Relaxed structures: R-3 CrCl3(0001) on P3121 BaZnO2(0001)

2 cells of CrCl3(0001) on 2 of BaZnO2(0001), with [2-1-10] along [11-20]; the film is strained by −1.5% and −1.5% in the plane and +1.6% along its normal. The learned potential PET-MAD placed the film on the substrate, for up to three pairs of terminations. DFT then relaxed up to 6 Å on each side of the interface, with the rest of the substrate held and the rest of the film rigid, and the same atoms of each slab alone.

The interface (18 Ba, 48 Cl, 16 Cr, 36 O and 18 Zn atoms), relaxed in r2SCAN+rVV10:
136
Lattice="5.8628 0 0 0 10.1546 0 0 0 56" pbc="T T F"
O 0.477 2.327 7.25
Ba 5.31 4.642 7.177
Ba 1.732 0.103 7.409
O 0.627 8.069 7.789
O 3.474 3.701 8.244
Zn 1.759 3.035 8.506
Zn 4.928 8.237 8.713
O 3.646 9.53 9.097
O 0.676 4.419 9.4
Ba 4.808 1.912 9.548
Ba 1.965 6.718 9.621
O 1.623 1.456 9.822
O 4.551 6.75 9.93
Zn 5.265 5.138 10.71
Zn 2.476 10.129 10.671
O 4.51 3.641 11.646
O 1.669 8.636 11.553
Ba 1.891 3.332 11.798
Ba 4.895 8.448 11.932
O 3.77 0.65 12.068
O 0.812 5.743 12.097
Zn 4.647 2.105 12.947
Zn 1.716 7.182 12.947
O 0.509 2.146 13.786
O 3.44 7.223 13.786
Ba 2.027 0 14.064
Ba 4.959 5.077 14.064
O 3.44 2.932 14.343
O 0.509 8.009 14.343
Zn 1.716 2.972 15.181
Zn 4.647 8.05 15.181
O 0.819 4.445 16.02
O 3.75 9.522 16.02
Ba 4.849 1.756 16.298
Ba 1.918 6.833 16.298
O 1.604 1.513 16.576
O 4.535 6.591 16.576
Zn 2.43 0 17.415
Zn 5.362 5.077 17.415
O 4.535 3.564 18.253
O 1.604 8.641 18.253
Ba 1.918 3.322 18.532
Ba 4.849 8.399 18.532
O 3.75 0.632 18.81
O 0.819 5.71 18.81
Zn 4.647 2.105 19.649
Zn 1.716 7.182 19.649
O 0.509 2.146 20.487
O 3.44 7.223 20.487
Ba 2.027 0 20.765
Ba 4.959 5.077 20.765
O 3.44 2.932 21.044
O 0.509 8.009 21.044
Zn 1.757 2.96 21.931
Zn 4.64 8.043 21.922
Ba 4.872 1.665 22.844
O 0.885 4.382 22.779
Ba 1.858 6.739 22.886
O 3.694 9.449 22.861
O 4.622 6.486 23.136
O 1.611 1.492 23.332
Zn 2.23 10.104 24.257
Zn 4.593 5.265 24.645
O 4.623 3.313 24.947
O 1.28 8.555 24.885
Ba 1.462 3.731 25.198
Ba 4.572 8.232 25.292
O 2.927 5.914 25.405
O 3.394 0.324 25.863
Zn 4.1 1.92 25.92
O 0.057 5.854 25.936
Zn 1.522 6.998 25.96
Cl 1.678 1.204 28.574
Cl 4.626 2.752 28.563
Cl 1.807 4.503 28.604
Cl 4.607 6.288 28.583
Cl 1.701 7.83 28.577
Cl 4.749 9.574 28.604
Cr 5.649 1.113 29.955
Cr 2.695 2.813 29.953
Cr 2.725 6.199 29.953
Cr 5.631 7.877 29.958
Cl 3.731 1.202 31.289
Cl 0.796 2.73 31.304
Cl 3.598 4.497 31.294
Cl 0.798 6.278 31.3
Cl 3.733 7.81 31.309
Cl 0.668 9.574 31.299
Cl 1.679 1.023 34.403
Cl 4.774 2.816 34.403
Cl 1.674 4.599 34.403
Cl 4.611 6.1 34.403
Cl 1.843 7.893 34.403
Cl 4.605 9.676 34.403
Cr 5.64 1.12 35.754
Cr 5.64 4.505 35.759
Cr 2.709 6.197 35.754
Cr 2.709 9.582 35.759
Cl 3.744 1.026 37.11
Cl 0.644 2.809 37.11
Cl 3.739 4.602 37.11
Cl 0.813 6.103 37.11
Cl 3.575 7.887 37.11
Cl 0.807 9.68 37.11
Cl 1.843 1.123 40.232
Cl 4.605 2.907 40.232
Cl 1.679 4.407 40.232
Cl 4.774 6.2 40.232
Cl 1.674 7.984 40.232
Cl 4.611 9.485 40.232
Cr 2.709 2.812 41.588
Cr 5.64 4.505 41.583
Cr 5.64 7.89 41.588
Cr 2.709 9.582 41.583
Cl 3.575 1.117 42.938
Cl 0.807 2.91 42.938
Cl 3.744 4.411 42.938
Cl 0.644 6.194 42.938
Cl 3.739 7.987 42.938
Cl 0.813 9.488 42.938
Cl 1.674 1.214 46.06
Cl 4.611 2.715 46.06
Cl 1.843 4.508 46.06
Cl 4.605 6.292 46.06
Cl 1.679 7.792 46.06
Cl 4.774 9.585 46.06
Cr 5.64 1.12 47.416
Cr 2.709 2.812 47.411
Cr 2.709 6.197 47.416
Cr 5.64 7.89 47.411
Cl 3.739 1.217 48.767
Cl 0.813 2.718 48.767
Cl 3.575 4.502 48.767
Cl 0.807 6.295 48.767
Cl 3.744 7.795 48.767
Cl 0.644 9.579 48.767

The strained slab of R-3 CrCl3(0001) alone (48 Cl and 16 Cr atoms), relaxed in r2SCAN+rVV10:
64
Lattice="5.8628 0 0 0 10.1546 0 0 0 33.6" pbc="T T F"
Cl 1.673 1.217 6.704
Cl 4.61 2.718 6.704
Cl 1.842 4.511 6.704
Cl 4.605 6.294 6.704
Cl 1.679 7.795 6.704
Cl 4.773 9.588 6.704
Cr 5.64 1.123 8.06
Cr 2.708 2.815 8.055
Cr 2.708 6.2 8.06
Cr 5.64 7.893 8.055
Cl 3.738 1.22 9.411
Cl 0.812 2.721 9.411
Cl 3.575 4.505 9.411
Cl 0.807 6.297 9.411
Cl 3.744 7.798 9.411
Cl 0.643 9.582 9.411
Cl 1.679 1.026 12.533
Cl 4.773 2.818 12.533
Cl 1.673 4.602 12.533
Cl 4.61 6.103 12.533
Cl 1.842 7.896 12.533
Cl 4.605 9.679 12.533
Cr 5.64 1.123 13.883
Cr 5.64 4.508 13.888
Cr 2.708 6.2 13.883
Cr 2.708 9.585 13.888
Cl 3.744 1.028 15.239
Cl 0.643 2.812 15.239
Cl 3.738 4.605 15.239
Cl 0.812 6.106 15.239
Cl 3.575 7.889 15.239
Cl 0.807 9.682 15.239
Cl 1.842 1.126 18.361
Cl 4.605 2.91 18.361
Cl 1.679 4.41 18.361
Cl 4.773 6.203 18.361
Cl 1.673 7.987 18.361
Cl 4.61 9.488 18.361
Cr 2.708 2.815 19.717
Cr 5.64 4.508 19.712
Cr 5.64 7.893 19.717
Cr 2.708 9.585 19.712
Cl 3.575 1.12 21.067
Cl 0.807 2.913 21.067
Cl 3.744 4.413 21.067
Cl 0.643 6.197 21.067
Cl 3.738 7.99 21.067
Cl 0.812 9.491 21.067
Cl 1.673 1.217 24.189
Cl 4.61 2.718 24.189
Cl 1.842 4.511 24.189
Cl 4.605 6.294 24.189
Cl 1.679 7.795 24.189
Cl 4.773 9.588 24.189
Cr 5.64 1.123 25.545
Cr 2.708 2.815 25.54
Cr 2.708 6.2 25.545
Cr 5.64 7.893 25.54
Cl 3.738 1.22 26.896
Cl 0.812 2.721 26.896
Cl 3.575 4.505 26.896
Cl 0.807 6.297 26.896
Cl 3.744 7.798 26.896
Cl 0.643 9.582 26.896

The interface (18 Ba, 48 Cl, 16 Cr, 36 O and 18 Zn atoms), relaxed in r2SCAN+rVV10:
136
Lattice="5.8628 0 0 0 10.1546 0 0 0 56" pbc="T T F"
O 5.829 4.322 7.027
O 3.321 9.894 7.12
Zn 1.423 3.203 7.197
Zn 3.98 8.304 7.253
Ba 4.511 1.972 7.733
O 2.862 4.275 7.665
Ba 1.396 6.399 7.802
O 4.568 6.869 8.074
O 1.214 1.614 8.204
Zn 4.553 4.903 8.371
Zn 2.217 0.091 8.792
O 1.621 8.682 9.702
O 4.619 3.694 9.902
O 3.691 0.719 10.164
Ba 1.882 3.459 10.188
Ba 4.9 8.518 10.221
O 0.877 5.792 10.251
Zn 4.649 2.127 11.093
Zn 1.766 7.203 11.081
O 0.509 2.146 11.984
O 3.44 7.223 11.984
Ba 2.027 0 12.262
Ba 4.959 5.077 12.262
O 3.44 2.932 12.541
O 0.509 8.009 12.541
Zn 1.716 2.972 13.379
Zn 4.647 8.05 13.379
O 0.819 4.445 14.218
O 3.75 9.522 14.218
Ba 4.849 1.756 14.496
Ba 1.918 6.833 14.496
O 1.604 1.513 14.774
O 4.535 6.591 14.774
Zn 2.43 0 15.613
Zn 5.362 5.077 15.613
O 4.535 3.564 16.451
O 1.604 8.641 16.451
Ba 1.918 3.322 16.73
Ba 4.849 8.399 16.73
O 3.75 0.632 17.008
O 0.819 5.71 17.008
Zn 4.647 2.105 17.847
Zn 1.716 7.182 17.847
O 0.509 2.146 18.685
O 3.44 7.223 18.685
Ba 2.027 0 18.963
Ba 4.959 5.077 18.963
O 3.44 2.932 19.242
O 0.509 8.009 19.242
Zn 1.716 2.972 20.08
Zn 4.647 8.05 20.08
O 0.803 4.41 20.939
O 3.751 9.496 20.975
Ba 4.882 1.708 21.106
Ba 1.886 6.825 21.248
O 4.509 6.509 21.371
O 1.663 1.521 21.483
Zn 5.231 5.013 22.319
Zn 2.448 0.028 22.385
O 4.564 3.392 23.109
O 1.619 8.685 23.242
Ba 1.966 3.456 23.408
Ba 4.779 8.231 23.481
O 0.629 5.747 23.627
O 3.619 0.618 23.966
Zn 4.912 1.894 24.352
O 3.419 6.329 24.627
Zn 1.736 7.089 24.555
O 0.628 2.134 25.227
O 0.42 7.8 25.722
Ba 1.709 10.095 25.706
Ba 5.225 5.376 25.824
Cl 5.596 0.095 28.725
Cl 2.527 1.861 28.72
Cl 5.447 3.414 28.729
Cl 2.668 5.178 28.719
Cl 5.451 6.96 28.761
Cl 2.529 8.484 28.752
Cr 0.62 1.785 30.105
Cr 3.551 3.484 30.105
Cr 3.551 6.864 30.132
Cr 0.619 8.562 30.12
Cl 4.568 1.868 31.447
Cl 1.642 3.404 31.444
Cl 1.506 0.088 31.461
Cl 4.431 5.168 31.467
Cl 1.621 6.946 31.467
Cl 4.57 8.491 31.464
Cl 5.441 0.19 34.562
Cl 2.515 1.691 34.562
Cl 5.61 3.484 34.562
Cl 2.51 5.268 34.562
Cl 5.447 6.768 34.562
Cl 2.679 8.561 34.562
Cr 3.545 0.096 35.918
Cr 0.614 1.788 35.913
Cr 0.614 5.173 35.918
Cr 3.545 6.866 35.913
Cl 1.643 0.193 37.269
Cl 4.58 1.694 37.269
Cl 1.48 3.478 37.269
Cl 4.575 5.271 37.269
Cl 1.649 6.771 37.269
Cl 4.412 8.555 37.269
Cl 2.679 1.792 40.391
Cl 5.441 3.575 40.391
Cl 2.515 5.076 40.391
Cl 5.61 6.869 40.391
Cl 2.51 8.652 40.391
Cl 5.447 10.153 40.391
Cr 3.545 0.096 41.742
Cr 3.545 3.481 41.746
Cr 0.614 5.173 41.742
Cr 0.614 8.558 41.746
Cl 1.649 0.002 43.097
Cl 4.412 1.785 43.097
Cl 1.643 3.578 43.097
Cl 4.58 5.079 43.097
Cl 1.48 6.863 43.097
Cl 4.575 8.655 43.097
Cl 5.61 0.099 46.219
Cl 2.51 1.883 46.219
Cl 5.447 3.384 46.219
Cl 2.679 5.176 46.219
Cl 5.441 6.96 46.219
Cl 2.515 8.461 46.219
Cr 0.614 1.788 47.575
Cr 3.545 3.481 47.57
Cr 3.545 6.866 47.575
Cr 0.614 8.558 47.57
Cl 1.48 0.093 48.926
Cl 4.575 1.886 48.926
Cl 1.649 3.387 48.926
Cl 4.412 5.17 48.926
Cl 1.643 6.963 48.926
Cl 4.58 8.464 48.926

The interface (18 Ba, 48 Cl, 16 Cr, 36 O and 18 Zn atoms), relaxed in r2SCAN+rVV10:
136
Lattice="5.8628 0 0 0 10.1546 0 0 0 57.6" pbc="T T F"
Ba 2.254 0.129 7.233
O 3.331 2.409 7.498
O 0.81 8.397 7.826
Zn 2.039 3.201 8.435
Zn 5.075 8.2 8.638
O 3.73 9.442 9.105
O 0.964 4.343 9.322
Ba 4.883 1.852 9.446
Ba 2.026 6.802 9.424
O 1.532 1.399 9.593
O 4.649 6.717 9.822
Zn 5.415 5.117 10.527
Zn 2.407 10.13 10.502
O 4.557 3.622 11.41
O 1.649 8.645 11.434
Ba 1.922 3.298 11.694
Ba 4.873 8.479 11.78
O 3.71 0.707 11.89
O 0.862 5.687 11.991
Zn 4.647 2.105 12.794
Zn 1.716 7.182 12.794
O 0.509 2.146 13.632
O 3.44 7.223 13.632
Ba 2.027 0 13.911
Ba 4.959 5.077 13.911
O 3.44 2.932 14.189
O 0.509 8.009 14.189
Zn 1.716 2.972 15.027
Zn 4.647 8.05 15.027
O 0.819 4.445 15.866
O 3.75 9.522 15.866
Ba 4.849 1.756 16.144
Ba 1.918 6.833 16.144
O 1.604 1.513 16.423
O 4.535 6.591 16.423
Zn 2.43 0 17.261
Zn 5.362 5.077 17.261
O 4.535 3.564 18.1
O 1.604 8.641 18.1
Ba 1.918 3.322 18.378
Ba 4.849 8.399 18.378
O 3.75 0.632 18.656
O 0.819 5.71 18.656
Zn 4.647 2.105 19.495
Zn 1.716 7.182 19.495
O 0.509 2.146 20.333
O 3.44 7.223 20.333
Ba 2.027 0 20.612
Ba 4.959 5.077 20.612
O 3.44 2.932 20.89
O 0.509 8.009 20.89
Zn 1.718 2.932 21.749
Zn 4.665 8.062 21.745
O 3.779 9.539 22.541
O 0.784 4.353 22.637
Ba 1.946 6.742 22.741
Ba 4.843 1.777 22.83
O 1.609 1.435 23.126
O 4.602 6.589 23.104
Zn 5.346 5.092 24.038
Zn 2.469 10.092 24.008
O 1.728 8.475 24.704
O 4.49 3.627 24.925
Ba 1.947 3.201 25.087
Ba 4.978 8.44 25.105
O 3.872 0.721 25.21
O 0.848 5.735 25.423
Zn 2.169 6.994 25.9
Zn 4.921 1.882 26.102
O 3.792 6.836 26.677
O 0.375 2.623 27.046
Ba 5.231 4.974 27.348
Cl 3.462 1.826 30.145
Cl 0.535 6.907 30.149
Cl 0.53 0.309 30.154
Cl 0.687 3.611 30.164
Cl 3.455 5.377 30.184
Cl 3.617 8.684 30.155
Cr 4.494 0.225 31.504
Cr 1.562 1.902 31.508
Cr 1.545 5.295 31.547
Cr 4.483 7.01 31.526
Cl 2.587 0.304 32.859
Cl 5.52 1.832 32.858
Cl 2.434 3.596 32.874
Cl 5.5 5.394 32.877
Cl 2.584 6.923 32.877
Cl 5.377 8.688 32.861
Cl 0.528 0.126 35.975
Cl 3.623 1.919 35.975
Cl 0.523 3.703 35.975
Cl 3.46 5.204 35.975
Cl 0.692 6.997 35.975
Cl 3.455 8.78 35.975
Cr 4.49 0.224 37.325
Cr 4.49 3.609 37.33
Cr 1.558 5.301 37.325
Cr 1.558 8.686 37.33
Cl 2.593 0.13 38.681
Cl 5.356 1.913 38.681
Cl 2.588 3.706 38.681
Cl 5.525 5.207 38.681
Cl 2.425 6.99 38.681
Cl 5.519 8.783 38.681
Cl 0.692 0.227 41.803
Cl 3.455 2.01 41.803
Cl 0.528 3.511 41.803
Cl 3.623 5.304 41.803
Cl 0.523 7.088 41.803
Cl 3.46 8.589 41.803
Cr 1.558 1.916 43.159
Cr 4.49 3.609 43.154
Cr 4.49 6.994 43.159
Cr 1.558 8.686 43.154
Cl 2.425 0.221 44.51
Cl 5.519 2.014 44.51
Cl 2.593 3.514 44.51
Cl 5.356 5.298 44.51
Cl 2.588 7.091 44.51
Cl 5.525 8.592 44.51
Cl 0.523 0.318 47.632
Cl 3.46 1.819 47.632
Cl 0.692 3.612 47.632
Cl 3.455 5.395 47.632
Cl 0.528 6.896 47.632
Cl 3.623 8.689 47.632
Cr 4.49 0.224 48.987
Cr 1.558 1.916 48.982
Cr 1.558 5.301 48.987
Cr 4.49 6.994 48.982
Cl 2.588 0.321 50.338
Cl 5.525 1.822 50.338
Cl 2.425 3.606 50.338
Cl 5.519 5.398 50.338
Cl 2.593 6.899 50.338
Cl 5.356 8.683 50.338
